Relaxed surfaces of ScSnCu (F-43m)

Miller indices refer to the conventional cell with roughly a = 6.2 Å. A slab's termination, or an adsorbate's site, needn't be the most stable one. Unless it was free, the lattice is the bulk crystal's, which may come from another functional.

A (100) slab (10 Cu, 10 Sc and 10 Sn atoms), relaxed in r2SCAN:
30
Lattice="6.1961 0 0 0 6.1961 0 0 0 30.3902" pbc="T T F"
Cu 1.549 4.647 7.74
Sn 6.171 0.024 8.934
Sn 3.123 3.074 8.934
Sc 3.199 0.102 9.056
Sc 6.095 2.996 9.056
Cu 1.549 1.549 10.557
Cu 4.647 4.647 10.556
Sn 3.104 0.006 12.107
Sc 3.094 3.102 12.091
Sn 6.19 3.093 12.107
Sc 0.004 6.192 12.091
Cu 4.647 1.549 13.647
Cu 1.549 4.647 13.641
Sc 3.096 0 15.195
Sn 6.195 0 15.195
Sc 0.002 3.098 15.195
Sn 3.099 3.098 15.195
Cu 1.549 1.549 16.749
Cu 4.647 4.647 16.743
Sc 0.004 0.004 18.3
Sc 3.094 3.094 18.3
Sn 6.19 3.104 18.284
Sn 3.104 6.191 18.284
Cu 4.647 1.549 19.834
Cu 1.549 4.647 19.833
Sc 6.095 3.2 21.334
Sc 3.199 6.094 21.334
Sn 3.123 3.122 21.456
Sn 6.171 6.172 21.456
Cu 1.549 1.549 22.65

A (100) slab (5 Cu, 5 Sc and 5 Sn atoms), relaxed in r2SCAN with the first 6 atoms held:
15
Lattice="4.3813 0 0 0 4.3813 0 0 0 28.8412" pbc="T T F"
Sn 0 0 12.097
Sc 2.191 2.191 12.097
Cu 0 2.191 13.646
Sc 0 0 15.195
Sn 2.191 2.191 15.195
Cu 2.191 0 16.744
Cu 0 2.191 7.591
Sn 2.191 2.191 8.892
Sc 0 0 9.098
Cu 2.191 0 10.546
Sn 0 0 18.289
Sc 2.191 2.191 18.302
Cu 0 2.191 19.832
Sc 0 0 21.387
Sn 2.191 2.191 21.421

A (111) slab (4 Cu, 4 Sc and 4 Sn atoms), relaxed in r2SCAN with the first 6 atoms held:
12
Lattice="4.3813 0 0 -2.1906 3.7943 0 0 0 27.4206" pbc="T T F"
Sc 2.191 1.265 11.027
Cu 0 0 11.922
Sn 0 2.53 12.816
Sc 0 0 14.605
Cu 0 2.53 15.499
Sn 2.191 1.265 16.393
Sc 0 2.53 7.551
Cu 2.191 1.265 8.285
Sn 0 0 9.234
Sc 0 2.53 18.182
Cu 2.191 1.265 19.127
Sn 0 0 19.677

A (110) slab (7 Cu, 7 Sc and 7 Sn atoms), relaxed in r2SCAN:
21
Lattice="4.3813 0 0 0 6.1961 0 0 0 28.0439" pbc="T T F"
Sn 0 6.175 7.35
Sc 0 3.078 7.523
Cu 2.191 1.462 7.555
Sn 2.191 3.13 9.628
Cu 0 4.656 9.648
Sc 2.191 0.012 9.653
Sn 0 0.013 11.838
Cu 2.191 1.572 11.834
Sc 0 3.109 11.825
Sc 2.191 0.019 14.022
Sn 2.191 3.123 14.022
Cu 0 4.66 14.022
Sn 0 0.013 16.205
Cu 2.191 1.572 16.209
Sc 0 3.109 16.218
Sc 2.191 0.012 18.391
Sn 2.191 3.13 18.416
Cu 0 4.656 18.395
Cu 2.191 1.462 20.489
Sc 0 3.078 20.521
Sn 0 6.175 20.694

A (331) slab (10 Cu, 10 Sc and 10 Sn atoms), relaxed in r2SCAN with the first 12 atoms held:
30
Lattice="4.3813 0 0 2.1906 9.5488 0 0 0 28.4041" pbc="T T F"
Sc 4.381 4.021 11.714
Cu 2.191 2.513 12.07
Sn 4.381 1.005 12.425
Sc 2.191 7.539 13.136
Cu 4.381 6.031 13.491
Sn 2.191 4.523 13.847
Sc 2.191 1.508 14.557
Cu 0 0 14.913
Sn 4.381 8.041 15.268
Sc 4.381 5.026 15.979
Cu 2.191 3.518 16.334
Sn 4.381 2.01 16.69
Sc 4.381 2.907 7.724
Cu 2.191 1.425 7.957
Sn 2.191 9.509 8.08
Sc 2.191 6.579 8.781
Cu 4.381 5.067 9.174
Sn 2.191 3.584 9.595
Sc 2.191 0.49 10.33
Cu 2.191 8.521 10.647
Sn 4.381 7.022 10.971
Sc 2.191 8.588 17.453
Cu 4.381 7.057 17.731
Sn 2.191 5.546 18.099
Sc 2.191 2.37 18.801
Cu 4.381 0.969 19.309
Sn 4.381 9.025 19.664
Sc 4.381 6.169 20.178
Cu 2.191 4.485 20.479
Sn 4.381 3.22 20.717
